Relaxed surfaces of NaLiNb2Te4 (Pnnm)

Miller indices refer to the conventional cell with roughly a = 6.6 Å, b = 15.3 Å, c = 3.8 Å. A slab's termination, or an adsorbate's site, needn't be the most stable one. Unless it was free, the lattice is the bulk crystal's, which may come from another functional.

A (010) slab (4 Li, 4 Na, 8 Nb and 16 Te atoms), relaxed in r2SCAN+rVV10:
32
Lattice="6.5622 0 0 0 7.5708 0 0 0 30.2623" pbc="T T F"
Na 0.007 0.111 7.514
Li 3.276 5.612 8.156
Te 2.216 0.033 9.515
Te 5.428 1.939 9.494
Te 2.151 3.718 9.496
Te 5.513 5.652 9.497
Nb 6.543 0.024 11.246
Nb 3.301 1.903 11.288
Nb 6.56 3.767 11.269
Nb 3.28 5.649 11.255
Te 2.162 3.785 13.036
Te 5.491 5.684 13.032
Te 2.161 7.557 13.01
Te 5.496 1.89 13.067
Li 0.006 0 15.129
Na 3.266 1.885 15.133
Li 6.556 3.786 15.134
Na 3.296 5.67 15.13
Te 4.4 0 17.227
Te 1.071 1.898 17.23
Te 1.067 5.675 17.195
Te 4.401 3.771 17.252
Nb 3.282 1.864 19.007
Nb 0.019 3.81 19.016
Nb 3.261 5.689 18.975
Nb 0.002 7.552 18.994
Te 4.346 3.818 20.747
Te 1.049 1.866 20.765
Te 1.134 5.724 20.769
Te 4.411 7.503 20.766
Li 3.286 1.827 22.106
Na 6.556 3.896 22.748

A (010) slab (2 Li, 2 Na, 4 Nb and 8 Te atoms), relaxed in r2SCAN+rVV10 with the first 6 atoms held:
16
Lattice="3.7854 0 0 0 6.5622 0 0 0 28.177" pbc="T T F"
Nb 1.893 3.275 11.288
Nb 0 6.556 11.253
Te 0 2.151 13.032
Te 1.893 5.493 13.046
Li 0 0 15.131
Na 1.893 3.281 15.131
Na 0 0.01 7.114
Li 1.893 3.278 7.895
Te 0 2.175 9.499
Te 1.893 5.47 9.486
Te 1.893 1.045 17.131
Te 0 4.393 17.212
Nb 1.893 3.208 18.938
Nb 0 0.039 18.955
Te 1.893 1.076 20.747
Te 0 4.361 20.689
